Relaxed structures from a DFT study of the reaction SiMe3(NMe2) → SiMe3* + NMe2* (dissociative adsorption) on bare anatase TiO2(101)

They can include metastable forms and reference structures, such as a clean host or a free molecule. Learned potentials proposed many of the starting structures, and made any amorphous part.

A slab (C5H15NO96SiTi48), relaxed in r2SCAN+rVV10 with the first 36 atoms held:
166
Lattice="11.3252 0 0 0 10.2475 0 0 0 30" pbc="T T F"
O 3.773 1.525 6
O 7.548 1.525 6
O 11.323 1.525 6
O 1.885 6.649 6
O 5.661 6.649 6
O 9.436 6.649 6
O 1.886 3.627 6.66
O 5.661 3.627 6.66
O 9.436 3.627 6.66
O 3.773 8.751 6.66
O 7.548 8.751 6.66
O 11.323 8.751 6.66
Ti 3.774 3.12 6.878
Ti 7.549 3.12 6.878
Ti 11.324 3.12 6.878
Ti 1.886 8.243 6.878
Ti 5.661 8.243 6.878
Ti 9.436 8.243 6.878
Ti 3.773 0.345 7.408
Ti 7.548 0.345 7.408
Ti 11.323 0.345 7.408
O 3.773 5.083 7.402
O 7.548 5.083 7.402
O 11.323 5.083 7.402
Ti 1.885 5.469 7.408
Ti 5.66 5.469 7.408
Ti 9.435 5.469 7.408
O 1.886 10.207 7.402
O 5.661 10.207 7.402
O 9.436 10.207 7.402
O 3.773 2.171 8.378
O 7.549 2.171 8.378
O 11.324 2.171 8.378
O 1.886 7.295 8.378
O 5.661 7.295 8.378
O 9.436 7.295 8.378
O 7.548 10.165 9.448
O 1.886 5.035 9.46
O 5.659 5.039 9.451
O 9.438 5.039 9.452
O 3.773 10.166 9.451
O 11.324 10.165 9.45
Ti 0 1.672 10.32
Ti 3.773 1.671 10.32
Ti 7.548 1.672 10.32
Ti 1.886 6.776 10.317
Ti 5.66 6.795 10.322
Ti 9.437 6.794 10.321
O 1.886 2.07 10.372
O 5.661 2.072 10.369
O 9.436 2.071 10.369
O 0 7.191 10.373
O 3.771 7.19 10.373
O 7.549 7.193 10.369
O 7.549 3.565 10.947
O 1.886 8.688 10.938
O 5.66 8.688 10.937
O 9.437 8.689 10.937
O 3.773 3.563 10.95
O 11.324 3.562 10.951
Ti 1.886 3.94 11.024
Ti 5.66 3.951 10.991
Ti 9.436 3.95 10.992
Ti 0.003 9.072 10.987
Ti 3.768 9.073 10.988
Ti 7.549 9.073 10.985
O 0.004 0.613 11.844
O 3.769 0.613 11.844
O 7.548 0.61 11.841
O 1.886 5.726 11.85
O 5.662 5.734 11.843
O 9.435 5.733 11.844
O 1.886 3.514 12.994
O 5.655 3.529 12.96
O 9.442 3.528 12.963
O 3.776 8.661 12.953
O 7.549 8.655 12.952
O 11.321 8.659 12.953
Ti 0.003 0.199 13.803
Ti 3.77 0.199 13.806
Ti 7.548 0.195 13.805
Ti 1.886 5.281 13.806
Ti 5.661 5.316 13.812
Ti 9.437 5.315 13.81
O 1.886 0.582 13.874
O 5.659 0.581 13.858
O 9.439 0.582 13.855
O 0 5.695 13.86
O 3.772 5.694 13.86
O 7.55 5.698 13.859
O 7.549 2.073 14.431
O 1.886 7.196 14.41
O 5.66 7.194 14.424
O 9.438 7.193 14.428
O 0 2.065 14.468
O 3.773 2.066 14.467
Ti 5.661 2.474 14.485
Ti 9.436 2.469 14.487
Ti 0.008 7.588 14.466
Ti 3.763 7.588 14.466
Ti 7.55 7.596 14.474
Ti 1.886 2.449 14.592
O 0.01 9.35 15.344
O 3.761 9.351 15.344
O 7.554 9.353 15.34
O 1.882 4.235 15.37
O 5.663 4.23 15.35
O 9.44 4.229 15.353
O 5.676 1.987 16.432
O 9.418 1.981 16.432
O 0.016 7.111 16.413
O 3.758 7.11 16.405
O 7.545 7.11 16.423
O 1.886 1.983 16.525
Ti 0.01 8.962 17.349
Ti 1.89 3.804 17.383
Ti 5.658 3.818 17.393
Ti 9.432 3.824 17.38
O 3.781 4.216 17.381
O 7.546 4.212 17.384
O 11.32 4.208 17.413
Ti 7.552 8.94 17.381
Ti 3.774 8.958 17.355
O 1.887 9.349 17.438
O 5.667 9.34 17.353
O 9.436 9.343 17.368
Ti 5.669 1.037 17.926
Ti 9.424 1.039 17.935
Ti 0.005 6.171 17.915
Ti 3.77 6.168 17.904
Ti 7.547 6.164 17.922
O 11.31 0.554 18.146
O 1.889 5.686 18.148
O 9.433 5.664 18.144
O 3.794 0.526 18.177
O 7.544 0.525 18.176
Ti 1.881 1.037 18.17
O 5.664 5.658 18.153
O 5.655 2.64 18.808
O 9.406 2.653 18.797
O 3.825 7.77 18.771
O 7.55 7.77 18.797
O 11.289 7.781 18.779
O 1.924 2.737 18.85
H 11.197 3.255 20.193
H 10.368 9.628 20.245
H 1.172 8.807 20.35
H 2.922 9.004 20.294
N 1.854 0.57 20.515
H 3.947 0.856 20.561
H 9.418 0.858 20.583
C 2.01 9.362 20.766
H 3.01 2.315 20.889
C 10.19 0.181 20.964
C 3.06 1.242 21.063
C 0.151 2.995 21.211
Si 0.395 1.166 21.432
H 1.041 3.561 21.49
H 2.085 9.155 21.84
H 10.66 3.302 21.873
H 9.765 9.957 21.854
H 3.165 1.043 22.134
C 0.695 0.877 23.261
H 0.887 10.082 23.518
H 1.505 1.485 23.665
H 11.106 1.172 23.786

A slab (C5H15NO96SiTi48), relaxed in r2SCAN+rVV10 with the first 36 atoms held:
166
Lattice="11.3252 0 0 0 10.2475 0 0 0 30" pbc="T T F"
O 3.773 1.525 6
O 7.548 1.525 6
O 11.323 1.525 6
O 1.885 6.649 6
O 5.661 6.649 6
O 9.436 6.649 6
O 1.886 3.627 6.66
O 5.661 3.627 6.66
O 9.436 3.627 6.66
O 3.773 8.751 6.66
O 7.548 8.751 6.66
O 11.323 8.751 6.66
Ti 3.774 3.12 6.878
Ti 7.549 3.12 6.878
Ti 11.324 3.12 6.878
Ti 1.886 8.243 6.878
Ti 5.661 8.243 6.878
Ti 9.436 8.243 6.878
Ti 3.773 0.345 7.408
Ti 7.548 0.345 7.408
Ti 11.323 0.345 7.408
O 3.773 5.083 7.402
O 7.548 5.083 7.402
O 11.323 5.083 7.402
Ti 1.885 5.469 7.408
Ti 5.66 5.469 7.408
Ti 9.435 5.469 7.408
O 1.886 10.207 7.402
O 5.661 10.207 7.402
O 9.436 10.207 7.402
O 3.773 2.171 8.378
O 7.549 2.171 8.378
O 11.324 2.171 8.378
O 1.886 7.295 8.378
O 5.661 7.295 8.378
O 9.436 7.295 8.378
O 5.66 5.039 9.449
O 7.549 10.165 9.448
O 1.886 5.034 9.461
O 9.439 5.039 9.451
O 3.772 10.166 9.45
O 11.323 10.165 9.451
Ti 0.001 1.669 10.322
Ti 3.773 1.672 10.32
Ti 7.549 1.671 10.32
Ti 1.883 6.776 10.318
Ti 5.66 6.795 10.321
Ti 9.437 6.793 10.321
O 1.887 2.069 10.373
O 5.661 2.07 10.369
O 9.437 2.071 10.37
O -0.001 7.19 10.373
O 3.77 7.19 10.373
O 7.548 7.192 10.369
O 3.774 3.563 10.95
O 7.549 3.565 10.947
O 1.884 8.687 10.939
O 5.66 8.688 10.936
O 9.437 8.688 10.938
O 0 3.563 10.951
Ti 1.886 3.94 11.023
Ti 9.438 3.95 10.991
Ti 5.661 3.952 10.989
Ti 0.002 9.074 10.99
Ti 3.767 9.07 10.986
Ti 7.548 9.073 10.986
O 0.005 0.611 11.845
O 3.769 0.613 11.845
O 7.549 0.609 11.841
O 5.661 5.733 11.842
O 9.434 5.733 11.845
O 1.881 5.725 11.851
O 3.773 8.658 12.949
O 1.89 3.513 12.995
O 5.656 3.529 12.959
O 9.446 3.529 12.96
O 7.548 8.654 12.953
O 11.32 8.658 12.958
Ti 0.005 0.193 13.812
Ti 3.771 0.199 13.8
Ti 7.551 0.193 13.805
Ti 1.88 5.28 13.809
Ti 5.658 5.316 13.812
Ti 9.434 5.315 13.811
O 1.889 0.58 13.876
O 5.66 0.581 13.856
O 9.44 0.577 13.857
O 3.767 5.693 13.856
O 7.546 5.697 13.86
O 11.322 5.693 13.866
O 7.553 2.073 14.421
O 1.882 7.194 14.414
O 5.657 7.193 14.423
O 9.435 7.193 14.431
O 0.002 2.065 14.458
O 3.775 2.062 14.476
Ti 5.663 2.473 14.48
Ti 9.438 2.468 14.482
Ti 0.005 7.591 14.475
Ti 3.76 7.582 14.46
Ti 7.546 7.595 14.475
Ti 1.886 2.448 14.591
O 3.764 9.344 15.337
O 7.548 9.351 15.342
O 1.879 4.232 15.373
O 5.648 4.233 15.35
O 9.427 4.226 15.351
O 0.011 9.352 15.351
O 5.717 1.996 16.42
O 9.443 1.975 16.426
O 0.01 7.111 16.417
O 3.759 7.104 16.405
O 7.539 7.105 16.424
O 1.868 1.98 16.527
Ti 3.763 8.961 17.329
Ti 1.874 3.797 17.386
Ti 5.643 3.82 17.391
Ti 9.417 3.818 17.379
O 3.766 4.21 17.397
O 7.533 4.21 17.384
O 11.309 4.202 17.407
Ti 0 8.949 17.381
Ti 7.552 8.933 17.384
O 1.879 9.345 17.439
O 5.67 9.325 17.375
O 9.439 9.338 17.36
Ti 5.682 1.035 17.904
Ti 9.435 1.036 17.93
Ti 3.757 6.175 17.915
Ti 7.538 6.159 17.924
Ti 11.319 6.159 17.912
O 3.796 0.561 18.044
O 9.422 5.655 18.142
O 7.556 0.519 18.172
O 11.307 0.528 18.231
Ti 1.897 1.031 18.167
O 1.876 5.678 18.151
O 5.65 5.661 18.156
O 5.636 2.629 18.8
O 9.386 2.646 18.792
O 3.777 7.785 18.771
O 7.555 7.764 18.799
O 11.278 7.758 18.788
O 1.878 2.724 18.859
H 1.866 8.676 20.078
H 11.179 2.85 20.332
H 4.046 9.61 20.27
N 2.249 0.466 20.506
H 4.272 1.112 20.555
H 0.457 9.58 20.639
H 3.318 3.372 20.669
C 3.684 0.233 20.816
C 1.529 9.444 20.772
H 10.586 1.438 21.201
C 11.267 2.291 21.26
Si 1.677 1.765 21.648
C 2.911 3.166 21.658
H 1.72 9.09 21.791
H 3.82 0.028 21.885
H 2.415 4.074 22.012
H 10.908 2.922 22.078
H 3.74 2.96 22.339
C 1.63 1.034 23.377
H 0.828 0.304 23.5
H 2.565 0.568 23.692
H 1.43 1.852 24.076

A slab (C5H15NO96SiTi48), relaxed in r2SCAN+rVV10 with the first 36 atoms held:
166
Lattice="11.3252 0 0 0 10.2475 0 0 0 30" pbc="T T F"
O 3.773 1.525 6
O 7.548 1.525 6
O 11.323 1.525 6
O 1.885 6.649 6
O 5.661 6.649 6
O 9.436 6.649 6
O 1.886 3.627 6.66
O 5.661 3.627 6.66
O 9.436 3.627 6.66
O 3.773 8.751 6.66
O 7.548 8.751 6.66
O 11.323 8.751 6.66
Ti 3.774 3.12 6.878
Ti 7.549 3.12 6.878
Ti 11.324 3.12 6.878
Ti 1.886 8.243 6.878
Ti 5.661 8.243 6.878
Ti 9.436 8.243 6.878
Ti 3.773 0.345 7.408
Ti 7.548 0.345 7.408
Ti 11.323 0.345 7.408
O 3.773 5.083 7.402
O 7.548 5.083 7.402
O 11.323 5.083 7.402
Ti 1.885 5.469 7.408
Ti 5.66 5.469 7.408
Ti 9.435 5.469 7.408
O 1.886 10.207 7.402
O 5.661 10.207 7.402
O 9.436 10.207 7.402
O 3.773 2.171 8.378
O 7.549 2.171 8.378
O 11.324 2.171 8.378
O 1.886 7.295 8.378
O 5.661 7.295 8.378
O 9.436 7.295 8.378
O 7.548 10.165 9.449
O 1.886 5.035 9.461
O 5.66 5.039 9.45
O 9.438 5.039 9.452
O 3.772 10.166 9.451
O 11.323 10.165 9.452
Ti 0.001 1.67 10.322
Ti 3.773 1.672 10.32
Ti 7.55 1.672 10.32
Ti 1.883 6.776 10.318
Ti 5.659 6.796 10.321
Ti 9.437 6.794 10.321
O 1.887 2.069 10.374
O 5.661 2.071 10.369
O 9.437 2.071 10.37
O -0.001 7.191 10.374
O 3.77 7.19 10.373
O 7.548 7.193 10.37
O 7.55 3.565 10.947
O 1.884 8.688 10.94
O 5.659 8.688 10.937
O 9.437 8.689 10.94
O 0 3.562 10.952
O 3.774 3.563 10.951
Ti 1.886 3.941 11.024
Ti 5.661 3.952 10.989
Ti 9.438 3.951 10.992
Ti 0.002 9.074 10.991
Ti 3.767 9.071 10.986
Ti 7.548 9.073 10.986
O 0.005 0.612 11.846
O 3.77 0.613 11.845
O 7.549 0.609 11.841
O 5.661 5.734 11.842
O 9.434 5.734 11.845
O 1.88 5.726 11.851
O 1.89 3.514 12.995
O 5.656 3.53 12.959
O 9.447 3.53 12.961
O 3.772 8.658 12.95
O 7.548 8.654 12.954
O 11.32 8.659 12.959
Ti 0.005 0.195 13.812
Ti 3.772 0.2 13.8
Ti 7.551 0.194 13.806
Ti 1.88 5.281 13.809
Ti 5.658 5.318 13.812
Ti 9.434 5.316 13.811
O 1.89 0.581 13.876
O 5.66 0.582 13.857
O 9.44 0.578 13.859
O 3.767 5.694 13.856
O 7.546 5.698 13.86
O 11.321 5.694 13.867
O 7.553 2.074 14.422
O 1.882 7.194 14.416
O 5.657 7.194 14.424
O 9.434 7.194 14.432
O 0.002 2.066 14.459
O 3.776 2.063 14.475
Ti 5.663 2.475 14.48
Ti 9.438 2.469 14.483
Ti 0.005 7.592 14.477
Ti 3.759 7.583 14.461
Ti 7.546 7.596 14.476
Ti 1.886 2.448 14.59
O 3.763 9.345 15.338
O 7.548 9.353 15.343
O 1.879 4.234 15.373
O 5.647 4.234 15.35
O 9.426 4.227 15.351
O 0.012 9.353 15.352
O 5.718 1.998 16.421
O 9.443 1.977 16.428
O 0.008 7.113 16.418
O 3.759 7.105 16.407
O 7.54 7.107 16.426
O 1.871 1.981 16.525
Ti 3.764 8.962 17.33
Ti 1.872 3.8 17.384
Ti 5.643 3.822 17.391
Ti 9.417 3.819 17.38
O 3.766 4.21 17.399
O 7.532 4.211 17.385
O 11.308 4.205 17.404
Ti 7.553 8.934 17.384
Ti 0 8.951 17.381
O 1.879 9.347 17.438
O 5.669 9.326 17.378
O 9.439 9.339 17.361
Ti 5.683 1.037 17.904
Ti 9.436 1.037 17.932
Ti 3.756 6.176 17.917
Ti 7.537 6.161 17.925
Ti 11.317 6.161 17.913
O 3.797 0.564 18.044
O 9.422 5.656 18.145
O 7.557 0.52 18.173
O 11.307 0.53 18.23
Ti 1.899 1.032 18.162
O 1.875 5.679 18.151
O 5.65 5.662 18.158
O 5.635 2.63 18.801
O 9.387 2.648 18.793
O 3.775 7.786 18.772
O 7.555 7.765 18.801
O 11.28 7.76 18.789
O 1.869 2.725 18.854
H 1.836 8.689 20.102
H 11.172 2.843 20.319
H 4.032 9.588 20.263
N 2.256 0.477 20.503
H 4.292 1.082 20.563
H 3.469 3.269 20.602
H 0.441 9.629 20.636
C 3.685 0.213 20.815
C 1.508 9.474 20.782
H 10.61 1.459 21.249
C 11.29 2.315 21.262
Si 1.713 1.81 21.62
C 2.947 3.213 21.556
H 2.42 4.161 21.699
H 1.684 9.132 21.808
H 3.812 10.244 21.883
H 10.951 2.972 22.069
H 3.689 3.124 22.352
C 1.71 1.131 23.371
H 0.937 0.378 23.532
H 2.667 0.713 23.689
H 1.489 1.965 24.044

A slab (C5H15NO96SiTi48), relaxed in r2SCAN+rVV10 with the first 36 atoms held:
166
Lattice="11.3252 0 0 0 10.2475 0 0 0 30" pbc="T T F"
O 3.773 1.525 6
O 7.548 1.525 6
O 11.323 1.525 6
O 1.886 6.649 6
O 5.661 6.649 6
O 9.436 6.649 6
O 1.886 3.627 6.66
O 5.661 3.627 6.66
O 9.436 3.627 6.66
O 3.773 8.751 6.66
O 7.548 8.751 6.66
O 11.323 8.751 6.66
Ti 3.774 3.12 6.878
Ti 7.549 3.12 6.878
Ti 11.324 3.12 6.878
Ti 1.886 8.243 6.878
Ti 5.661 8.243 6.878
Ti 9.436 8.243 6.878
Ti 3.773 0.345 7.408
Ti 7.548 0.345 7.408
Ti 11.323 0.345 7.408
O 3.773 5.083 7.402
O 7.548 5.083 7.402
O 11.324 5.083 7.402
Ti 1.885 5.469 7.408
Ti 5.66 5.469 7.408
Ti 9.435 5.469 7.408
O 1.886 10.207 7.402
O 5.661 10.207 7.402
O 9.436 10.207 7.402
O 3.774 2.171 8.378
O 7.549 2.171 8.378
O 11.324 2.171 8.378
O 1.886 7.295 8.378
O 5.661 7.295 8.378
O 9.436 7.295 8.378
O 3.773 10.165 9.449
O 1.885 5.039 9.451
O 5.663 5.039 9.451
O 9.436 5.035 9.46
O 7.549 10.166 9.451
O 11.323 10.166 9.451
Ti 3.774 1.673 10.32
Ti 7.549 1.671 10.32
Ti 11.322 1.671 10.319
Ti 1.886 6.795 10.32
Ti 5.662 6.795 10.321
Ti 9.437 6.776 10.318
O 1.886 2.072 10.369
O 5.661 2.072 10.368
O 9.436 2.07 10.371
O 3.773 7.193 10.369
O 7.551 7.191 10.373
O 11.322 7.19 10.372
O 3.774 3.565 10.948
O 1.885 8.688 10.937
O 5.662 8.689 10.938
O 9.437 8.688 10.94
O 7.549 3.564 10.951
O 11.323 3.563 10.951
Ti 9.436 3.94 11.024
Ti 1.885 3.951 10.992
Ti 5.662 3.952 10.991
Ti 3.773 9.074 10.985
Ti 7.553 9.073 10.988
Ti 11.319 9.072 10.988
O 3.774 0.61 11.84
O 7.553 0.614 11.845
O 11.318 0.613 11.844
O 1.887 5.733 11.844
O 5.66 5.733 11.843
O 9.437 5.726 11.85
O 1.88 3.529 12.963
O 5.668 3.529 12.962
O 9.436 3.514 12.994
O 0.002 8.659 12.954
O 3.773 8.655 12.953
O 7.546 8.661 12.953
Ti 3.774 0.194 13.805
Ti 7.551 0.2 13.805
Ti 11.319 0.199 13.804
Ti 1.886 5.315 13.81
Ti 5.663 5.316 13.812
Ti 9.437 5.281 13.807
O 1.884 0.582 13.854
O 5.663 0.582 13.858
O 9.437 0.583 13.874
O 3.772 5.699 13.859
O 7.55 5.694 13.86
O 11.323 5.695 13.86
O 3.774 2.073 14.432
O 1.884 7.194 14.43
O 5.662 7.194 14.425
O 9.437 7.196 14.41
O 7.549 2.066 14.469
O 11.324 2.065 14.468
Ti 1.885 2.469 14.487
Ti 5.66 2.474 14.486
Ti 3.773 7.595 14.473
Ti 7.559 7.589 14.466
Ti 11.314 7.588 14.467
Ti 9.436 2.449 14.591
O 3.768 9.353 15.34
O 7.561 9.352 15.343
O 11.313 9.351 15.344
O 1.883 4.23 15.353
O 5.658 4.231 15.351
O 9.44 4.236 15.37
O 1.905 1.982 16.432
O 5.646 1.988 16.432
O 3.777 7.11 16.423
O 7.565 7.11 16.405
O 11.305 7.112 16.414
O 9.437 1.983 16.525
Ti 1.891 3.825 17.379
Ti 5.664 3.819 17.394
Ti 9.433 3.803 17.384
O 0.001 4.209 17.414
O 3.777 4.212 17.385
O 7.542 4.216 17.383
Ti 3.771 8.94 17.382
Ti 7.549 8.958 17.354
Ti 11.313 8.962 17.35
O 1.887 9.343 17.369
O 5.656 9.34 17.355
O 9.436 9.348 17.439
Ti 1.9 1.04 17.935
Ti 5.654 1.038 17.927
Ti 3.776 6.165 17.922
Ti 7.553 6.168 17.904
Ti 11.317 6.171 17.915
O 0.012 0.554 18.148
O 1.889 5.664 18.143
O 9.434 5.687 18.149
O 3.779 0.525 18.177
O 7.529 0.526 18.176
Ti 9.443 1.036 18.169
O 5.659 5.659 18.152
O 5.668 2.64 18.809
O 1.916 2.654 18.797
O 0.034 7.78 18.78
O 3.772 7.77 18.797
O 7.497 7.77 18.771
O 9.399 2.736 18.851
H 0.134 3.252 20.2
H 10.155 8.806 20.35
H 8.405 8.996 20.287
H 0.951 9.622 20.258
N 9.465 0.567 20.515
H 7.371 0.835 20.565
H 1.894 0.862 20.574
C 9.314 9.358 20.763
H 8.297 2.305 20.874
C 1.129 0.184 20.967
C 8.256 1.235 21.06
C 11.162 2.994 21.215
Si 10.922 1.165 21.434
H 10.264 3.558 21.474
H 9.235 9.149 21.837
H 0.639 3.307 21.891
H 1.563 9.974 21.86
H 8.155 1.046 22.134
C 10.621 0.871 23.263
H 10.439 10.073 23.517
H 9.804 1.47 23.667
H 0.206 1.173 23.789

A slab (C5H15NO96SiTi48), relaxed in r2SCAN+rVV10 with the first 36 atoms held:
166
Lattice="11.3252 0 0 0 10.2475 0 0 0 30" pbc="T T F"
O 3.773 1.525 6
O 7.548 1.525 6
O 11.323 1.525 6
O 1.885 6.649 6
O 5.661 6.649 6
O 9.436 6.649 6
O 1.886 3.627 6.66
O 5.661 3.627 6.66
O 9.436 3.627 6.66
O 3.773 8.751 6.66
O 7.548 8.751 6.66
O 11.323 8.751 6.66
Ti 3.774 3.12 6.878
Ti 7.549 3.12 6.878
Ti 11.324 3.12 6.878
Ti 1.886 8.243 6.878
Ti 5.661 8.243 6.878
Ti 9.436 8.243 6.878
Ti 3.773 0.345 7.408
Ti 7.548 0.345 7.408
Ti 11.323 0.345 7.408
O 3.773 5.083 7.402
O 7.548 5.083 7.402
O 11.323 5.083 7.402
Ti 1.885 5.469 7.408
Ti 5.66 5.469 7.408
Ti 9.435 5.469 7.408
O 1.886 10.207 7.402
O 5.661 10.207 7.402
O 9.436 10.207 7.402
O 3.773 2.171 8.378
O 7.549 2.171 8.378
O 11.324 2.171 8.378
O 1.886 7.295 8.378
O 5.661 7.295 8.378
O 9.436 7.295 8.378
O 9.437 5.041 9.448
O 1.885 5.041 9.456
O 5.66 5.042 9.451
O 0 10.162 9.453
O 3.774 10.16 9.463
O 7.548 10.162 9.451
Ti 3.774 1.633 10.31
Ti 7.544 1.67 10.321
Ti 11.323 1.67 10.321
Ti 1.89 6.802 10.312
Ti 5.661 6.795 10.319
Ti 9.436 6.795 10.32
O 1.886 2.069 10.371
O 5.658 2.066 10.371
O 9.436 2.067 10.368
O 0 7.192 10.372
O 3.773 7.19 10.377
O 7.55 7.192 10.372
O -0.001 3.563 10.941
O 3.771 3.567 10.941
O 7.547 3.563 10.936
O 1.885 8.686 10.945
O 5.663 8.687 10.948
O 9.438 8.688 10.946
Ti 1.896 3.94 10.984
Ti 5.649 3.944 10.985
Ti 9.434 3.947 10.981
Ti -0.001 9.074 10.993
Ti 7.548 9.076 10.992
Ti 3.776 9.055 11.063
O 7.547 0.609 11.843
O 11.323 0.608 11.847
O 5.656 5.735 11.846
O 9.437 5.732 11.842
O 3.765 0.614 11.851
O 1.894 5.739 11.85
O 5.662 3.535 12.95
O 9.437 3.529 12.95
O 1.88 3.541 12.968
O 0.009 8.649 12.964
O 3.774 8.651 12.987
O 7.549 8.654 12.963
Ti 3.776 0.13 13.803
Ti 7.538 0.19 13.814
Ti 11.312 0.188 13.811
Ti 5.66 5.324 13.797
Ti 9.438 5.318 13.801
Ti 1.899 5.354 13.769
O 1.88 0.577 13.871
O 5.657 0.569 13.854
O 9.433 0.573 13.853
O 0.004 5.701 13.864
O 3.774 5.698 13.895
O 7.55 5.697 13.867
O 3.769 2.079 14.415
O 7.543 2.069 14.421
O 11.322 2.064 14.444
O 5.669 7.192 14.446
O 9.437 7.195 14.421
Ti 1.9 2.445 14.456
Ti 5.642 2.463 14.462
Ti 9.43 2.469 14.465
O 1.886 7.193 14.47
Ti 7.548 7.597 14.486
Ti 11.322 7.593 14.491
Ti 3.784 7.549 14.692
O 5.649 4.219 15.342
O 9.444 4.222 15.341
O 1.893 4.248 15.37
O 11.299 9.345 15.354
O 3.769 9.379 15.37
O 7.538 9.353 15.358
O 1.918 2.017 16.435
O 5.646 1.973 16.409
O 9.411 1.973 16.413
O 7.58 7.11 16.433
O 11.289 7.095 16.446
O 3.821 7.138 16.513
Ti 5.658 3.829 17.339
Ti 1.911 3.926 17.252
O 1.864 9.354 17.341
Ti 9.44 3.798 17.366
O 3.76 4.195 17.448
O 7.562 4.191 17.364
O 11.322 4.199 17.369
Ti 3.783 8.87 17.392
Ti 7.522 8.927 17.402
Ti 11.29 8.925 17.383
O 5.656 9.325 17.426
O 9.421 9.308 17.409
Ti 1.9 0.956 17.839
Ti 5.641 1.049 17.918
Ti 9.418 1.024 17.906
Ti 7.565 6.149 17.923
Ti 11.304 6.154 17.955
O 7.539 0.533 18.146
O 11.312 0.528 18.1
O 5.702 5.651 18.111
O 3.75 0.572 18.153
O 1.851 5.637 18.175
O 9.438 5.626 18.192
Ti 3.815 6.082 18.422
O 9.456 2.621 18.793
O 5.674 2.653 18.779
O 7.535 7.745 18.812
O 0.012 7.766 18.817
O 1.78 2.593 18.887
O 3.661 7.89 18.87
N 4.056 5.667 20.269
H 10.817 4.105 20.351
H 5.802 4.492 20.366
Si 1.476 2.692 20.542
H 0.956 5.12 20.511
H 10.798 1.221 20.739
H 2.313 6.787 20.684
H 0.947 0.242 20.76
H 3.881 3.152 20.784
C 0.456 4.215 20.856
C 5.281 5.262 20.932
C 0.507 1.191 21.083
H 5.949 6.126 21.07
C 3.204 6.408 21.184
C 3.133 2.635 21.382
H 3.453 1.596 21.495
H 3.741 7.273 21.596
H 0.257 4.339 21.923
H 5.061 4.856 21.926
H 2.891 5.766 22.018
H 0.497 1.175 22.177
H 3.108 3.083 22.378
